Relaxed structures from a DFT study of IrO adsorbed on Ir(111) precovered with 7.8 O per nm²

They can include metastable forms and reference structures, such as a clean host or a free molecule. Learned potentials proposed many of the starting structures, and made any amorphous part.

A slab (Ir97O9), relaxed in rev-vdW-DF2 with the first 64 atoms held:
106
Lattice="10.9144 0 0 -5.4572 9.4522 0 0 0 27.5" pbc="T T F"
Ir 1.364 0.788 6
Ir 4.093 0.788 6
Ir 6.822 0.788 6
Ir 9.55 0.788 6
Ir 0 3.151 6
Ir 2.729 3.151 6
Ir 5.457 3.151 6
Ir 8.186 3.151 6
Ir -1.364 5.514 6
Ir 1.364 5.514 6
Ir 4.093 5.514 6
Ir 6.822 5.514 6
Ir -2.729 7.877 6
Ir 0 7.877 6
Ir 2.729 7.877 6
Ir 5.457 7.877 6
Ir 0 0 8.228
Ir 2.729 0 8.228
Ir 5.457 0 8.228
Ir 8.186 0 8.228
Ir -1.364 2.363 8.228
Ir 1.364 2.363 8.228
Ir 4.093 2.363 8.228
Ir 6.822 2.363 8.228
Ir -2.729 4.726 8.228
Ir 0 4.726 8.228
Ir 2.729 4.726 8.228
Ir 5.457 4.726 8.228
Ir -4.093 7.089 8.228
Ir -1.364 7.089 8.228
Ir 1.364 7.089 8.228
Ir 4.093 7.089 8.228
Ir 0 1.575 10.456
Ir 2.729 1.575 10.456
Ir 5.457 1.575 10.456
Ir 8.186 1.575 10.456
Ir -1.364 3.938 10.456
Ir 1.364 3.938 10.456
Ir 4.093 3.938 10.456
Ir 6.822 3.938 10.456
Ir -2.729 6.301 10.456
Ir 0 6.301 10.456
Ir 2.729 6.301 10.456
Ir 5.457 6.301 10.456
Ir -4.093 8.665 10.456
Ir -1.364 8.665 10.456
Ir 1.364 8.665 10.456
Ir 4.093 8.665 10.456
Ir 1.364 0.788 12.684
Ir 4.093 0.788 12.684
Ir 6.822 0.788 12.684
Ir 9.55 0.788 12.684
Ir 0 3.151 12.684
Ir 2.729 3.151 12.684
Ir 5.457 3.151 12.684
Ir 8.186 3.151 12.684
Ir -1.364 5.514 12.684
Ir 1.364 5.514 12.684
Ir 4.093 5.514 12.684
Ir 6.822 5.514 12.684
Ir -2.729 7.877 12.684
Ir 0 7.877 12.684
Ir 2.729 7.877 12.684
Ir 5.457 7.877 12.684
Ir 2.743 0.01 14.923
Ir 5.448 0.008 14.926
Ir 4.095 2.345 14.921
Ir -1.359 2.356 14.922
Ir 1.364 2.366 14.863
Ir 6.829 2.364 14.857
Ir -2.722 4.724 14.927
Ir 0.02 4.738 14.922
Ir 2.736 4.721 14.938
Ir 5.438 4.731 14.903
Ir -4.091 7.09 14.924
Ir -1.361 7.088 14.861
Ir 1.365 7.092 14.936
Ir 4.091 7.083 14.854
Ir -5.448 9.443 14.928
Ir 2.728 9.426 14.903
Ir 8.207 1.558 17.099
Ir 6.824 3.949 17.096
Ir 2.702 6.281 17.123
Ir 5.481 6.277 17.11
Ir -4.123 8.629 17.139
Ir 4.094 8.68 17.108
Ir -0.046 1.525 17.179
Ir 2.779 1.555 17.22
Ir 5.456 1.567 17.208
Ir -1.456 3.866 17.154
Ir 1.387 3.971 17.199
Ir 4.112 3.978 17.157
Ir -2.781 6.264 17.18
Ir 0.042 6.291 17.2
Ir -1.346 8.71 17.21
Ir 1.412 8.656 17.156
O 1.328 0.745 18.439
O -0.037 3.14 18.417
O -1.383 5.462 18.415
O -2.764 7.849 18.437
O 6.923 0.807 18.455
O 2.767 3.181 18.469
O 5.525 3.221 18.453
O 0.057 7.879 18.466
Ir 4.099 7.085 19.018
O 4.107 7.086 20.721

A slab (Ir97O9), relaxed in rev-vdW-DF2 with the first 64 atoms held:
106
Lattice="10.9144 0 0 -5.4572 9.4522 0 0 0 27.5" pbc="T T F"
Ir 1.364 0.788 6
Ir 4.093 0.788 6
Ir 6.822 0.788 6
Ir 9.55 0.788 6
Ir 0 3.151 6
Ir 2.729 3.151 6
Ir 5.457 3.151 6
Ir 8.186 3.151 6
Ir -1.364 5.514 6
Ir 1.364 5.514 6
Ir 4.093 5.514 6
Ir 6.822 5.514 6
Ir -2.729 7.877 6
Ir 0 7.877 6
Ir 2.729 7.877 6
Ir 5.457 7.877 6
Ir 0 0 8.228
Ir 2.729 0 8.228
Ir 5.457 0 8.228
Ir 8.186 0 8.228
Ir -1.364 2.363 8.228
Ir 1.364 2.363 8.228
Ir 4.093 2.363 8.228
Ir 6.822 2.363 8.228
Ir -2.729 4.726 8.228
Ir 0 4.726 8.228
Ir 2.729 4.726 8.228
Ir 5.457 4.726 8.228
Ir -4.093 7.089 8.228
Ir -1.364 7.089 8.228
Ir 1.364 7.089 8.228
Ir 4.093 7.089 8.228
Ir 0 1.575 10.456
Ir 2.729 1.575 10.456
Ir 5.457 1.575 10.456
Ir 8.186 1.575 10.456
Ir -1.364 3.938 10.456
Ir 1.364 3.938 10.456
Ir 4.093 3.938 10.456
Ir 6.822 3.938 10.456
Ir -2.729 6.301 10.456
Ir 0 6.301 10.456
Ir 2.729 6.301 10.456
Ir 5.457 6.301 10.456
Ir -4.093 8.665 10.456
Ir -1.364 8.665 10.456
Ir 1.364 8.665 10.456
Ir 4.093 8.665 10.456
Ir 1.364 0.788 12.684
Ir 4.093 0.788 12.684
Ir 6.822 0.788 12.684
Ir 9.55 0.788 12.684
Ir 0 3.151 12.684
Ir 2.729 3.151 12.684
Ir 5.457 3.151 12.684
Ir 8.186 3.151 12.684
Ir -1.364 5.514 12.684
Ir 1.364 5.514 12.684
Ir 4.093 5.514 12.684
Ir 6.822 5.514 12.684
Ir -2.729 7.877 12.684
Ir 0 7.877 12.684
Ir 2.729 7.877 12.684
Ir 5.457 7.877 12.684
Ir 0.005 0.001 14.924
Ir 2.75 0.01 14.92
Ir 8.167 0.009 14.909
Ir 9.553 2.347 14.899
Ir 1.366 2.36 14.862
Ir 4.087 2.369 14.929
Ir 6.824 2.381 14.895
Ir -2.717 4.716 14.916
Ir 0.015 4.738 14.909
Ir 2.717 4.731 14.924
Ir 5.449 4.701 14.909
Ir -1.381 7.081 14.898
Ir 1.382 7.081 14.895
Ir 4.113 7.083 14.89
Ir 6.81 7.095 14.916
Ir 0.006 9.447 14.922
Ir 5.423 1.556 17.122
Ir 8.228 1.553 17.109
Ir -1.335 3.941 17.072
Ir -2.682 6.213 17.142
Ir 0.003 6.277 17.128
Ir 4.101 8.689 17.111
Ir -0.052 1.559 17.206
Ir 2.75 1.556 17.199
Ir 4.106 3.909 17.154
Ir 6.843 3.911 17.157
Ir 1.338 4.003 17.218
Ir 2.709 6.296 17.179
Ir 5.483 6.333 17.165
Ir -4.179 8.655 17.153
Ir -1.302 8.701 17.177
Ir 1.375 8.684 17.161
O 4.117 5.507 18.432
O -2.724 7.863 18.353
O 1.351 0.761 18.462
O -0.088 3.175 18.475
O 2.741 3.153 18.459
O 6.863 5.479 18.463
O 0.023 7.812 18.463
O 2.788 7.943 18.45
Ir 6.84 2.132 19.055
O 6.841 2.016 20.75

A slab (Ir97O9), relaxed in rev-vdW-DF2 with the first 64 atoms held:
106
Lattice="10.9144 0 0 -5.4572 9.4522 0 0 0 27.5" pbc="T T F"
Ir 1.364 0.788 6
Ir 4.093 0.788 6
Ir 6.822 0.788 6
Ir 9.55 0.788 6
Ir 0 3.151 6
Ir 2.729 3.151 6
Ir 5.457 3.151 6
Ir 8.186 3.151 6
Ir -1.364 5.514 6
Ir 1.364 5.514 6
Ir 4.093 5.514 6
Ir 6.822 5.514 6
Ir -2.729 7.877 6
Ir 0 7.877 6
Ir 2.729 7.877 6
Ir 5.457 7.877 6
Ir 0 0 8.228
Ir 2.729 0 8.228
Ir 5.457 0 8.228
Ir 8.186 0 8.228
Ir -1.364 2.363 8.228
Ir 1.364 2.363 8.228
Ir 4.093 2.363 8.228
Ir 6.822 2.363 8.228
Ir -2.729 4.726 8.228
Ir 0 4.726 8.228
Ir 2.729 4.726 8.228
Ir 5.457 4.726 8.228
Ir -4.093 7.089 8.228
Ir -1.364 7.089 8.228
Ir 1.364 7.089 8.228
Ir 4.093 7.089 8.228
Ir 0 1.575 10.456
Ir 2.729 1.575 10.456
Ir 5.457 1.575 10.456
Ir 8.186 1.575 10.456
Ir -1.364 3.938 10.456
Ir 1.364 3.938 10.456
Ir 4.093 3.938 10.456
Ir 6.822 3.938 10.456
Ir -2.729 6.301 10.456
Ir 0 6.301 10.456
Ir 2.729 6.301 10.456
Ir 5.457 6.301 10.456
Ir -4.093 8.665 10.456
Ir -1.364 8.665 10.456
Ir 1.364 8.665 10.456
Ir 4.093 8.665 10.456
Ir 1.364 0.788 12.684
Ir 4.093 0.788 12.684
Ir 6.822 0.788 12.684
Ir 9.55 0.788 12.684
Ir 0 3.151 12.684
Ir 2.729 3.151 12.684
Ir 5.457 3.151 12.684
Ir 8.186 3.151 12.684
Ir -1.364 5.514 12.684
Ir 1.364 5.514 12.684
Ir 4.093 5.514 12.684
Ir 6.822 5.514 12.684
Ir -2.729 7.877 12.684
Ir 0 7.877 12.684
Ir 2.729 7.877 12.684
Ir 5.457 7.877 12.684
Ir 5.448 0.004 14.925
Ir 4.091 2.345 14.916
Ir -1.358 2.355 14.935
Ir 1.369 2.367 14.856
Ir 6.822 2.362 14.86
Ir -0.007 4.737 14.917
Ir 2.739 4.723 14.915
Ir 5.469 4.731 14.907
Ir 8.185 4.718 14.944
Ir -4.093 7.09 14.936
Ir -1.364 7.086 14.858
Ir 1.375 7.091 14.928
Ir 4.098 7.087 14.859
Ir -5.449 9.445 14.932
Ir -2.713 9.444 14.898
Ir 2.728 9.444 14.932
Ir 2.745 1.582 17.134
Ir 1.45 3.95 17.123
Ir 4.049 3.922 17.093
Ir 2.705 6.238 17.11
Ir 5.478 6.272 17.113
Ir 1.395 8.639 17.145
Ir 4.095 8.681 17.115
Ir 0.013 1.521 17.178
Ir 8.203 1.525 17.186
Ir 5.375 1.567 17.209
Ir -1.353 3.928 17.189
Ir 6.766 3.968 17.203
Ir -2.79 6.299 17.192
Ir 0.051 6.304 17.184
Ir -4.118 8.646 17.164
Ir -1.359 8.697 17.202
O 6.822 0.756 18.44
O 8.165 3.114 18.431
O 0.119 3.162 18.408
O -1.354 5.53 18.417
O 1.416 0.797 18.456
O 5.35 3.206 18.478
O -2.769 7.876 18.464
O 0.064 7.867 18.464
Ir 4.085 7.066 19.011
O 4.064 7.066 20.714
